Relaxed surfaces of GaS (R-3m)

Miller indices refer to the conventional cell with roughly a = 3.6 Å, c = 24.0 Å. A slab's termination, or an adsorbate's site, needn't be the most stable one. Unless it was free, the lattice is the bulk crystal's, which may come from another functional.

A (0001) slab (4 Ga and 4 S atoms), relaxed in r2SCAN+rVV10:
8
Lattice="3.5669 0 0 -1.7834 3.089 0 0 0 26.0932" pbc="T T F"
S 0 0 6.858
Ga 0 2.059 7.938
Ga 0 2.059 10.371
S 1.783 1.03 11.45
S 0 2.059 14.643
Ga 1.783 1.03 15.722
Ga 1.783 1.03 18.155
S 0 0 19.235

A (0001) slab (6 Ga and 6 S atoms), relaxed in r2SCAN+rVV10 with the first 4 atoms held:
12
Lattice="3.5669 0 0 -1.7834 3.089 0 0 0 33.6825" pbc="T T F"
S 0 2.059 14.559
Ga 1.783 1.03 15.625
Ga 1.783 1.03 18.058
S 0 0 19.123
S 0 0 6.771
Ga 0 2.059 7.849
Ga 0 2.059 10.28
S 1.783 1.03 11.356
S 1.783 1.03 22.326
Ga 0 0 23.403
Ga 0 0 25.833
S 0 2.059 26.912
